Relaxed structures from a DFT study of self-trapped holes (a peroxide at charge +2) in amorphous In-Ga-Zn oxide (In:Ga:Zn = 5:1:3)

They can include metastable forms and reference structures, such as a clean host or a free molecule. Learned potentials proposed many of the starting structures, and made any amorphous part.

A periodic cell (Ga8In40O96Zn24), relaxed in r2SCAN:
168
Lattice="13.0195 0 0 0 13.0195 0 0 0 13.0195" pbc="T T T"
O 10.79 10.56 0.036
Zn 6.908 12.411 0.001
In 1.053 1.145 0.203
In 12.775 6.394 0.187
O 0.577 8.464 0.212
O 5.437 0.785 0.308
O 7.014 8.113 0.368
In 2.778 8.776 0.356
O 9.46 2.446 0.521
O 11.078 7.432 0.453
In 9.004 7.511 0.454
O 12.068 0.593 0.616
In 11.499 2.906 0.739
In 7.899 3.991 0.714
In 3.737 12.406 0.741
O 5.755 4.507 0.835
In 5.529 6.71 0.765
Ga 6.205 9.726 0.828
O 2.473 10.801 0.917
O 0.496 2.885 1.192
In 1.913 4.377 1.242
O 4.717 8.835 1.424
In 11.86 9.252 1.358
Zn 9.124 0.723 1.51
Zn 9.281 10.872 1.457
O 7.305 10.937 1.716
O 2.403 0.892 1.809
O 9.649 9.044 1.998
O 0.357 5.735 2.083
Zn 5.644 0.905 2.265
Zn 12.136 12.647 2.326
O 12.878 10.844 2.513
O 10.167 12.359 2.496
O 10.972 3.732 2.59
O 8.811 6.37 2.615
O 2.282 8.419 2.569
O 4.746 12.24 2.608
O 7.606 0.702 2.685
O 3.148 5.041 2.703
Zn 1.929 10.501 2.73
O 7.82 3.994 2.755
O 5.655 6.501 2.889
In 5.087 4.41 2.953
Zn 0.846 7.336 3.229
O 12.113 8.365 3.32
Ga 1.75 1.596 3.411
O 5.471 2.421 3.374
Ga 9.553 4.64 3.374
In 4.203 8.156 3.396
O 0.098 0.738 3.611
In 10.108 7.758 3.598
In 12.536 4.584 3.748
In 6.372 11.42 3.686
Zn 7.324 6.345 3.849
O 1.234 3.341 3.894
In 7.618 2.265 3.978
O 10.812 5.818 4.249
O 5.565 9.542 4.264
Zn 9.606 12.03 4.291
In 12.462 10.22 4.498
O 2.527 10.85 4.472
Zn 3.671 12.326 4.692
O 2.913 1.179 4.811
O 0.829 6.136 4.798
O 9.154 3.474 4.865
In 2.442 4.783 4.86
O 7.905 11.829 5.047
O 4.42 4.226 5.064
O 10.507 10.51 5.204
O 5.502 12.846 5.217
O 4.036 7.285 5.289
Ga 12.712 0.495 5.364
O 9.066 7.831 5.401
O 10.816 0.561 5.493
In 4.82 1.99 5.476
O 6.985 5.678 5.618
O 0.638 9.103 5.695
O 6.846 2.341 5.879
Zn 10.389 2.409 5.941
O 11.773 3.892 5.87
O 13 11.802 5.898
Zn 5.057 5.819 6.109
Zn 10.789 5.699 6.167
In 5.042 8.961 6.21
Zn 0.533 7.344 6.332
In 1.774 10.606 6.544
O 0.501 1.653 6.566
Ga 6.897 12.249 6.582
In 7.826 3.98 6.671
In 10.253 8.843 6.752
O 1.597 4.424 6.896
Zn 7.941 7.005 6.877
O 3.106 12.225 6.868
Ga 0.091 3.409 7.027
In 10.7 12.045 7.006
O 11.647 7.188 7.117
O 6.086 10.639 7.157
In 2.348 1.026 7.291
O 9.261 5.383 7.345
O 3.946 2.288 7.373
O 3.46 9.563 7.424
O 6.224 7.768 7.478
O 9.327 2.563 7.602
O 8.731 12.216 7.728
O 11.229 10.202 7.823
O 6.266 0.413 7.868
O 4.406 5.462 7.905
Zn 4.42 11.329 7.978
O 1.254 7.542 8.167
Zn 7.802 1.533 8.269
O 8.794 8.374 8.266
Zn 6.952 9.404 8.524
O 11.963 12.815 8.503
O 12.165 3.157 8.63
O 6.853 3.489 8.605
In 2.13 5.596 8.56
In 10.296 4.124 8.742
In 4.722 3.554 8.839
O 1.408 10.625 8.83
In 12.326 7.216 9.184
O 1.705 0.753 9.325
In 5.339 6.843 9.31
In 2.765 8.82 9.306
In 12.36 10.913 9.341
Ga 8.578 11.9 9.581
Zn 5.631 0.371 9.682
In 12.535 1.348 9.688
O 0.289 5.49 9.712
O 7.399 6.382 9.724
O 5.025 8.891 9.745
O 2.772 3.953 9.815
O 10.453 6.162 9.83
Ga 8.953 7.353 9.81
O 3.216 6.828 9.949
O 7.289 10.671 9.946
O 4.324 11.877 9.861
O 7.832 0.571 10.097
O 4.755 1.956 10.433
O 12.13 8.953 10.395
O 10.192 11.355 10.392
O 9.32 3.659 10.517
In 7.331 4.462 10.479
In 2.218 11.834 10.454
O 5.271 4.921 10.707
In 2.635 2.063 10.75
Zn 5.498 10.456 10.757
O 10.94 1.201 11.085
Zn 0.228 4.219 11.12
O 0.583 2.296 11.332
Zn 10.351 9.61 11.281
O 2.413 9.69 11.264
O 0.069 11.613 11.258
O 9.137 8.213 11.405
In 8.945 1.687 11.5
In 3.291 5.358 11.491
Zn 10.163 5.203 11.574
Zn 0.476 9.637 11.682
O 7.201 2.932 12.013
O 2.589 0.23 12.056
In 11.135 12.396 12.079
In 5.183 2.724 12.449
O 11.729 4.572 12.43
O 1.362 5.329 12.416
O 3.222 3.361 12.621
O 8.557 5.577 12.607
O 5.574 11.009 12.627
O 8.755 12.867 12.792
O 3.701 6.868 12.897

A periodic cell (Ga8In40O96Zn24, charge +2), relaxed in r2SCAN:
168
Lattice="13.0195 0 0 0 13.0195 0 0 0 13.0195" pbc="T T T"
O 10.769 10.601 0.083
In 1.026 1.198 0.198
In 12.781 6.455 0.166
O 5.4 0.767 0.263
O 11.099 7.534 0.333
O 7.038 8.102 0.33
O 0.628 8.508 0.264
In 2.839 8.792 0.339
O 9.488 2.473 0.52
In 9.021 7.497 0.46
O 12.051 0.65 0.642
In 7.915 3.974 0.725
In 5.574 6.693 0.688
In 3.684 12.546 0.745
In 11.508 2.962 0.789
O 5.763 4.495 0.789
Ga 6.235 9.698 0.815
O 2.613 10.84 0.941
O 0.516 2.91 1.249
In 1.873 4.461 1.326
O 4.742 8.816 1.425
In 11.855 9.292 1.368
Zn 9.181 0.75 1.498
Zn 9.294 10.874 1.526
O 2.375 0.902 1.836
O 7.325 10.803 1.843
O 9.66 9.031 2.003
Zn 5.855 0.982 2.137
O 0.291 5.796 2.089
Zn 12.115 12.709 2.352
O 12.86 10.91 2.469
O 10.149 12.383 2.538
O 10.98 3.738 2.65
O 3.179 5.308 2.648
O 8.864 6.381 2.588
O 2.28 8.439 2.56
O 4.989 12.277 2.635
O 7.695 0.813 2.689
Zn 1.886 10.474 2.658
O 7.789 4.058 2.775
O 5.701 6.477 2.825
In 5.044 4.426 2.856
Zn 0.79 7.406 3.191
O 5.398 2.428 3.3
In 4.165 7.946 3.323
O 12.111 8.447 3.337
Ga 1.689 1.747 3.369
Ga 9.559 4.66 3.396
O 0.061 0.864 3.619
In 10.116 7.789 3.626
O 1.344 3.534 3.804
In 12.531 4.644 3.79
Zn 7.347 6.255 3.78
In 6.513 11.035 3.774
In 7.57 2.333 4.005
O 4.974 12.525 4.141
O 10.789 5.851 4.29
O 5.477 9.34 4.292
Zn 9.592 12.149 4.365
In 12.526 10.324 4.483
O 2.088 10.875 4.48
O 2.816 1.288 4.82
O 0.753 6.251 4.796
Zn 3.135 12.38 4.761
O 9.115 3.499 4.892
In 2.469 5.085 4.85
O 4.387 4.323 4.981
O 7.791 11.996 5.086
O 10.527 10.611 5.223
O 3.878 7.128 5.262
Ga 12.691 0.608 5.369
In 4.635 2.259 5.383
O 9.072 7.931 5.416
O 10.79 0.603 5.513
O 7.003 5.68 5.58
O 6.674 2.395 5.846
O 11.777 3.908 5.859
O 0.408 9.174 5.887
Zn 10.371 2.445 5.954
O 12.957 11.922 5.963
Zn 5.115 5.81 6.138
Zn 10.769 5.703 6.2
In 4.915 8.833 6.222
Zn 0.474 7.374 6.381
O 0.506 1.716 6.596
In 7.789 3.978 6.675
In 1.636 10.601 6.694
Zn 7.951 7.027 6.828
In 10.286 8.862 6.789
O 3.082 12.233 6.802
O 1.586 4.525 6.864
Ga 7.266 11.998 6.872
Ga 0.101 3.479 7.034
In 10.886 12.005 6.989
O 6.081 10.567 7.069
O 11.618 7.158 7.185
In 2.325 1.039 7.347
O 9.221 5.387 7.349
O 3.953 2.262 7.367
O 6.165 7.683 7.426
O 3.411 9.577 7.417
O 9.282 2.568 7.597
O 6.352 0.297 7.778
O 8.897 11.984 7.783
O 4.422 5.42 7.907
O 11.319 10.158 7.869
Zn 4.433 11.314 7.91
O 1.256 7.567 8.207
Zn 7.741 1.591 8.313
O 8.742 8.368 8.256
Zn 6.899 9.335 8.532
O 12.153 3.199 8.624
O 6.845 3.462 8.623
In 2.118 5.61 8.577
O 11.98 12.804 8.579
In 10.273 4.143 8.737
In 4.713 3.531 8.857
O 1.392 10.636 8.884
In 12.316 7.226 9.231
O 1.703 0.755 9.348
In 5.334 6.81 9.308
In 2.766 8.813 9.332
In 12.324 10.907 9.448
Zn 5.632 0.33 9.601
In 12.52 1.391 9.691
O 5.058 8.888 9.689
Ga 8.645 11.853 9.658
O 2.763 3.951 9.809
O 0.306 5.518 9.763
O 10.429 6.167 9.839
O 7.366 6.375 9.75
Ga 8.926 7.359 9.811
O 4.316 11.856 9.798
O 7.244 10.715 9.868
O 3.251 6.816 9.95
O 7.87 0.543 10.065
O 4.749 1.899 10.389
O 9.325 3.656 10.517
In 7.344 4.459 10.508
O 12.155 8.941 10.475
O 10.227 11.307 10.466
In 2.224 11.847 10.473
Zn 5.49 10.448 10.741
In 2.625 2.079 10.764
O 5.264 4.809 10.765
O 10.943 1.18 11.085
Zn 0.22 4.243 11.159
O 0.568 2.321 11.34
O 2.459 9.704 11.279
O 0.1 11.61 11.331
O 9.096 8.225 11.399
Zn 10.396 9.548 11.388
In 8.968 1.696 11.49
In 3.273 5.345 11.507
Zn 10.166 5.208 11.578
Zn 0.515 9.647 11.727
O 7.218 2.893 12.025
O 2.559 0.262 12.059
In 11.164 12.407 12.118
In 5.181 2.78 12.368
O 11.729 4.608 12.465
O 1.368 5.349 12.46
O 3.208 3.345 12.624
O 8.546 5.564 12.604
O 5.659 10.993 12.613
O 3.745 6.894 12.84
Zn 6.907 12.441 12.833
O 8.729 12.899 12.79

A periodic cell (Ga8In40O96Zn24, charge +2), relaxed in HSE06:
168
Lattice="13.0195 0 0 0 13.0195 0 0 0 13.0195" pbc="T T T"
O 10.785 10.596 0.09
O 5.359 0.79 0.248
In 0.99 1.203 0.181
In 12.782 6.464 0.179
O 11.108 7.54 0.339
O 0.633 8.512 0.277
O 7.051 8.084 0.372
In 2.845 8.804 0.353
O 9.496 2.484 0.515
In 9.034 7.494 0.47
O 12.051 0.622 0.634
In 7.907 3.975 0.718
In 5.565 6.705 0.698
In 11.49 2.996 0.791
O 5.762 4.511 0.785
Ga 6.254 9.695 0.822
In 3.639 12.59 0.765
O 2.642 10.846 0.963
O 0.486 2.916 1.219
In 1.853 4.441 1.249
O 4.754 8.818 1.425
In 11.856 9.284 1.382
Zn 9.172 0.748 1.498
Zn 9.304 10.865 1.54
O 2.335 0.932 1.819
O 7.336 10.781 1.873
O 9.679 9.02 2.013
Zn 5.844 1.015 2.117
O 0.298 5.783 2.078
Zn 12.107 12.69 2.351
O 12.853 10.887 2.504
O 10.137 12.383 2.55
O 10.97 3.763 2.643
O 3.109 5.175 2.643
O 8.857 6.394 2.629
O 2.304 8.431 2.563
O 4.984 12.312 2.599
O 7.682 0.869 2.674
Zn 1.879 10.465 2.674
O 7.793 4.079 2.759
In 4.994 4.42 2.823
O 5.64 6.463 2.823
Zn 0.806 7.394 3.19
O 5.389 2.457 3.298
In 4.191 8.012 3.344
O 12.11 8.432 3.343
Ga 1.669 1.73 3.379
Ga 9.553 4.674 3.4
O 0.068 0.817 3.634
In 10.117 7.786 3.638
In 12.512 4.657 3.78
Zn 7.3 6.221 3.756
In 6.538 11.051 3.778
O 1.248 3.478 3.87
In 7.543 2.373 3.989
O 4.994 12.506 4.07
O 10.792 5.851 4.296
O 5.518 9.368 4.304
Zn 9.608 12.162 4.389
In 12.503 10.304 4.505
O 2.148 10.874 4.491
O 2.848 1.298 4.789
In 2.409 4.991 4.836
O 0.771 6.238 4.795
Zn 3.175 12.393 4.772
O 9.102 3.499 4.879
O 4.346 4.343 4.973
O 7.796 12.009 5.095
O 10.533 10.62 5.247
O 3.93 7.2 5.265
Ga 12.703 0.59 5.386
In 4.624 2.296 5.384
O 9.115 7.941 5.439
O 10.809 0.602 5.541
O 6.994 5.673 5.581
O 6.653 2.429 5.822
Zn 10.362 2.45 5.946
O 11.769 3.909 5.873
O 0.442 9.175 5.874
O 12.966 11.903 5.966
Zn 5.09 5.824 6.113
Zn 10.773 5.707 6.208
In 4.938 8.858 6.227
Zn 0.493 7.38 6.384
O 0.528 1.704 6.599
In 7.784 3.978 6.669
In 1.661 10.605 6.672
Zn 7.957 7.025 6.805
In 10.294 8.851 6.83
O 3.087 12.249 6.81
O 1.572 4.516 6.879
Ga 7.277 12.01 6.88
Ga 0.092 3.462 7.035
In 10.896 12.002 7.004
O 6.09 10.585 7.073
O 11.633 7.162 7.195
O 9.218 5.373 7.349
In 2.332 1.038 7.374
O 3.94 2.274 7.361
O 6.189 7.709 7.422
O 3.421 9.581 7.415
O 9.267 2.58 7.586
O 6.367 0.31 7.783
O 8.908 11.993 7.787
O 4.453 5.42 7.91
O 11.319 10.161 7.877
Zn 4.428 11.303 7.917
O 1.273 7.557 8.219
Zn 7.752 1.597 8.337
O 8.752 8.346 8.276
Zn 6.928 9.349 8.52
O 12.128 3.174 8.616
O 6.831 3.464 8.615
In 2.116 5.604 8.58
O 11.991 12.792 8.59
In 10.259 4.13 8.733
In 4.702 3.534 8.856
O 1.409 10.639 8.876
In 12.321 7.21 9.227
In 5.345 6.836 9.264
In 2.776 8.812 9.328
O 1.706 0.758 9.358
In 12.348 10.894 9.439
Zn 5.597 0.335 9.576
In 12.508 1.385 9.693
O 0.297 5.503 9.731
O 5.052 8.889 9.677
Ga 8.66 11.863 9.662
O 2.763 3.957 9.808
O 10.42 6.153 9.831
O 7.337 6.368 9.797
Ga 8.915 7.336 9.828
O 4.308 11.851 9.803
O 3.279 6.807 9.93
O 7.258 10.727 9.851
O 7.905 0.552 10.07
O 4.722 1.896 10.375
O 9.31 3.651 10.508
In 7.33 4.431 10.485
O 12.166 8.922 10.456
O 10.233 11.3 10.471
In 2.222 11.842 10.475
Zn 5.511 10.443 10.731
In 2.613 2.087 10.767
O 5.257 4.72 10.804
O 10.944 1.158 11.086
Zn 0.217 4.255 11.153
O 0.561 2.325 11.325
O 2.46 9.694 11.274
O 0.101 11.587 11.316
O 9.109 8.209 11.408
Zn 10.406 9.539 11.386
In 8.979 1.692 11.504
In 3.285 5.362 11.495
Zn 10.161 5.2 11.573
Zn 0.522 9.622 11.717
O 7.222 2.893 12.029
O 2.524 0.264 12.06
In 11.181 12.387 12.107
In 5.177 2.82 12.326
O 1.366 5.383 12.431
O 11.735 4.623 12.462
O 3.199 3.361 12.608
O 8.584 5.563 12.648
O 5.715 10.963 12.597
O 3.751 6.902 12.836
Zn 6.876 12.471 12.825
O 8.706 12.916 12.794

A periodic cell (Ga8In40O96Zn24), relaxed in HSE06:
168
Lattice="13.0195 0 0 0 13.0195 0 0 0 13.0195" pbc="T T T"
O 10.815 10.57 0.104
In 1.016 1.152 0.178
In 12.778 6.418 0.189
O 5.41 0.795 0.274
O 0.601 8.47 0.262
O 11.098 7.474 0.425
O 7.034 8.082 0.383
In 2.81 8.782 0.368
O 9.467 2.454 0.512
In 9.023 7.497 0.479
O 12.059 0.588 0.624
In 7.892 3.983 0.695
In 5.542 6.7 0.734
In 11.481 2.947 0.751
O 5.754 4.508 0.808
Ga 6.235 9.707 0.799
In 3.689 12.458 0.757
O 2.504 10.803 0.924
O 0.477 2.893 1.162
In 1.877 4.384 1.208
O 4.743 8.831 1.412
In 11.866 9.246 1.395
Zn 9.12 0.717 1.518
Zn 9.288 10.857 1.525
O 7.307 10.9 1.74
O 2.354 0.911 1.785
O 9.657 9.018 2.025
O 0.337 5.747 2.075
Zn 5.649 0.921 2.231
Zn 12.095 12.644 2.341
O 12.854 10.843 2.545
O 10.975 3.751 2.595
O 2.31 8.419 2.578
O 4.744 12.257 2.564
O 10.13 12.361 2.563
O 7.591 0.761 2.669
O 7.821 4.028 2.729
O 3.085 5.016 2.679
O 8.821 6.374 2.652
Zn 1.907 10.486 2.72
In 5.01 4.412 2.89
O 5.626 6.473 2.852
Zn 0.854 7.344 3.222
O 5.427 2.454 3.317
O 12.103 8.369 3.346
Ga 1.706 1.624 3.382
Ga 9.555 4.643 3.381
In 4.228 8.146 3.374
O 0.078 0.744 3.608
In 10.102 7.751 3.63
In 6.333 11.395 3.626
In 12.522 4.618 3.751
Zn 7.286 6.239 3.813
In 7.57 2.324 3.945
O 1.184 3.355 3.893
O 10.811 5.815 4.264
O 5.512 9.569 4.267
Zn 9.572 12.067 4.392
In 12.441 10.23 4.516
O 2.439 10.888 4.473
Zn 3.573 12.36 4.664
O 2.88 1.219 4.764
O 9.13 3.465 4.845
O 0.83 6.152 4.797
In 2.395 4.773 4.86
O 4.367 4.25 5.026
O 7.808 11.86 5.043
O 5.392 12.887 5.136
O 4.061 7.292 5.261
O 10.512 10.546 5.272
Ga 12.723 0.525 5.361
In 4.751 2.06 5.416
O 9.13 7.849 5.448
O 10.834 0.569 5.528
O 6.985 5.649 5.616
O 0.598 9.127 5.725
O 6.768 2.378 5.806
Zn 10.388 2.429 5.908
O 11.776 3.895 5.875
O 12.979 11.827 5.913
Zn 5.054 5.812 6.093
Zn 10.772 5.7 6.182
In 5.009 8.947 6.206
Zn 0.522 7.359 6.347
Ga 6.63 12.284 6.432
In 1.751 10.611 6.55
O 0.522 1.657 6.577
In 7.782 3.921 6.711
Zn 7.951 6.985 6.848
In 10.286 8.843 6.811
O 1.574 4.436 6.9
O 3.074 12.227 6.875
Ga 0.081 3.407 7.038
In 10.876 12.02 7.039
O 11.652 7.168 7.147
O 6.012 10.653 7.123
In 2.348 1.022 7.337
O 9.245 5.335 7.342
O 3.942 2.279 7.351
O 3.418 9.538 7.406
O 6.236 7.781 7.453
O 9.323 2.555 7.579
O 6.409 0.411 7.822
O 4.366 5.496 7.891
O 11.334 10.156 7.858
O 9.003 12.303 7.884
Zn 4.342 11.264 8.012
Zn 8.179 1.134 8.168
O 1.251 7.537 8.187
O 8.807 8.357 8.272
Zn 6.975 9.411 8.449
O 12.133 3.132 8.626
O 6.774 3.659 8.567
In 2.126 5.602 8.562
O 12.09 12.771 8.569
In 10.275 4.111 8.738
In 4.697 3.576 8.808
O 1.446 10.623 8.873
In 12.33 7.196 9.197
In 5.335 6.851 9.291
In 2.757 8.811 9.32
O 1.739 0.762 9.353
In 12.4 10.872 9.415
Zn 5.702 0.412 9.614
In 12.539 1.351 9.71
O 0.285 5.471 9.695
O 4.994 8.894 9.705
Ga 8.673 11.823 9.658
O 2.774 3.957 9.805
O 10.439 6.162 9.825
O 7.372 6.423 9.797
Ga 8.942 7.364 9.835
O 7.336 10.626 9.889
O 4.359 11.906 9.851
O 3.216 6.827 9.951
O 7.869 0.499 10.129
O 4.762 1.966 10.395
In 7.306 4.461 10.434
O 12.191 8.907 10.444
O 9.299 3.658 10.502
O 10.265 11.278 10.471
In 2.252 11.838 10.472
O 5.258 4.928 10.722
Zn 5.54 10.45 10.707
In 2.649 2.079 10.753
O 10.929 1.159 11.074
Zn 0.228 4.232 11.13
O 0.588 2.301 11.323
O 2.451 9.69 11.283
O 0.101 11.595 11.311
O 9.157 8.204 11.433
Zn 10.447 9.536 11.382
In 8.946 1.681 11.499
In 3.298 5.37 11.485
Zn 10.153 5.199 11.562
Zn 0.528 9.641 11.734
O 7.204 2.943 11.992
O 2.573 0.243 12.06
In 11.156 12.38 12.104
In 5.187 2.736 12.401
O 11.73 4.593 12.434
O 1.362 5.356 12.41
O 3.228 3.37 12.595
O 5.659 10.967 12.578
O 8.605 5.574 12.664
O 8.748 12.88 12.804
O 3.713 6.874 12.894
Zn 6.896 12.424 12.978

A periodic cell (Ga8In40O96Zn24), relaxed in r2SCAN:
168
Lattice="13.0195 0 0 0 13.0195 0 0 0 13.0195" pbc="T T T"
O 10.805 10.576 0.086
In 1.05 1.156 0.201
In 12.773 6.409 0.184
O 0.589 8.47 0.243
O 5.438 0.789 0.287
O 11.082 7.459 0.44
O 7.016 8.112 0.353
In 2.792 8.781 0.362
O 9.455 2.445 0.525
In 9.004 7.507 0.477
O 12.061 0.611 0.627
In 11.493 2.917 0.749
In 7.897 3.989 0.706
In 5.538 6.706 0.74
In 3.729 12.414 0.723
O 5.754 4.51 0.821
Ga 6.212 9.725 0.802
O 2.464 10.809 0.91
O 0.494 2.897 1.192
In 1.904 4.394 1.255
O 4.724 8.845 1.416
In 11.864 9.253 1.383
Zn 9.112 0.723 1.52
Zn 9.286 10.875 1.496
O 7.306 10.927 1.712
O 2.4 0.903 1.803
O 9.642 9.04 2.017
O 0.343 5.753 2.085
Zn 5.625 0.91 2.246
Zn 12.109 12.66 2.338
O 12.863 10.861 2.523
O 10.143 12.371 2.542
O 10.969 3.737 2.598
O 8.81 6.374 2.62
O 2.285 8.432 2.575
O 4.73 12.238 2.581
O 7.582 0.703 2.681
O 7.81 4.01 2.748
O 3.143 5.105 2.693
Zn 1.915 10.507 2.717
In 5.067 4.426 2.928
O 5.666 6.505 2.869
Zn 0.844 7.352 3.227
O 5.437 2.436 3.336
O 12.105 8.372 3.34
Ga 1.736 1.629 3.39
Ga 9.547 4.639 3.382
In 4.208 8.132 3.375
O 0.084 0.773 3.596
In 10.098 7.758 3.618
In 6.352 11.404 3.635
In 12.531 4.603 3.753
O 1.249 3.381 3.87
Zn 7.319 6.307 3.851
In 7.593 2.282 3.959
O 10.802 5.82 4.259
O 5.525 9.551 4.261
Zn 9.578 12.072 4.358
In 12.448 10.235 4.501
O 2.446 10.882 4.472
Zn 3.601 12.34 4.662
O 2.88 1.197 4.799
O 0.813 6.161 4.801
O 9.138 3.468 4.862
In 2.439 4.837 4.859
O 4.406 4.244 5.048
O 7.842 11.843 5.061
O 10.497 10.534 5.238
O 5.418 12.872 5.151
Ga 12.714 0.529 5.346
O 4.022 7.26 5.27
In 4.769 2.046 5.436
O 9.071 7.838 5.423
O 10.817 0.569 5.495
O 6.987 5.657 5.624
O 0.605 9.119 5.715
O 6.8 2.341 5.837
Zn 10.397 2.424 5.915
O 11.781 3.897 5.861
O 12.973 11.832 5.905
Zn 5.069 5.817 6.117
Zn 10.773 5.695 6.176
In 5.008 8.943 6.2
Zn 0.51 7.356 6.344
Ga 6.678 12.277 6.463
O 0.505 1.663 6.566
In 1.746 10.614 6.56
In 7.793 3.926 6.714
In 10.26 8.848 6.773
O 1.592 4.442 6.89
Zn 7.944 6.982 6.88
O 3.095 12.22 6.87
Ga 0.093 3.419 7.03
In 10.831 12.026 7.018
O 11.637 7.173 7.132
O 6.029 10.646 7.136
In 2.346 1.024 7.301
O 9.248 5.356 7.346
O 3.948 2.282 7.365
O 3.425 9.541 7.413
O 6.221 7.769 7.462
O 9.344 2.551 7.591
O 6.375 0.42 7.836
O 11.314 10.159 7.837
O 4.364 5.494 7.899
O 8.934 12.309 7.851
Zn 4.364 11.278 8.013
Zn 8.131 1.185 8.17
O 1.239 7.553 8.178
O 8.793 8.378 8.266
Zn 6.947 9.405 8.484
O 12.055 12.788 8.542
O 12.159 3.152 8.626
O 6.803 3.634 8.589
In 2.125 5.61 8.561
In 10.295 4.128 8.745
In 4.713 3.573 8.823
O 1.424 10.629 8.854
In 12.32 7.216 9.197
O 1.728 0.761 9.335
In 5.327 6.854 9.313
In 2.747 8.821 9.32
In 12.372 10.889 9.403
Zn 5.7 0.412 9.639
Ga 8.648 11.835 9.644
In 12.548 1.354 9.702
O 0.282 5.484 9.713
O 5.008 8.913 9.718
O 2.77 3.961 9.81
O 10.44 6.179 9.835
O 7.382 6.432 9.769
Ga 8.944 7.384 9.83
O 7.319 10.632 9.921
O 4.355 11.913 9.855
O 3.205 6.839 9.964
O 7.847 0.51 10.126
O 4.771 1.968 10.411
O 12.171 8.933 10.449
O 10.253 11.298 10.447
O 9.317 3.666 10.514
In 7.323 4.484 10.463
In 2.24 11.847 10.461
O 5.263 4.945 10.731
Zn 5.519 10.469 10.731
In 2.649 2.075 10.75
O 10.932 1.188 11.074
Zn 0.225 4.225 11.129
O 0.588 2.302 11.337
O 2.438 9.704 11.28
O 0.094 11.618 11.305
O 9.143 8.223 11.431
Zn 10.423 9.56 11.369
In 8.94 1.692 11.495
In 3.286 5.363 11.496
Zn 10.158 5.212 11.572
Zn 0.51 9.665 11.735
O 7.204 2.94 11.998
O 2.594 0.245 12.055
In 11.144 12.401 12.104
In 5.186 2.736 12.43
O 11.723 4.58 12.435
O 1.358 5.336 12.422
O 3.22 3.362 12.62
O 8.564 5.583 12.621
O 5.595 11.012 12.604
O 8.767 12.865 12.801
O 3.696 6.871 12.906
Zn 6.912 12.426 12.993
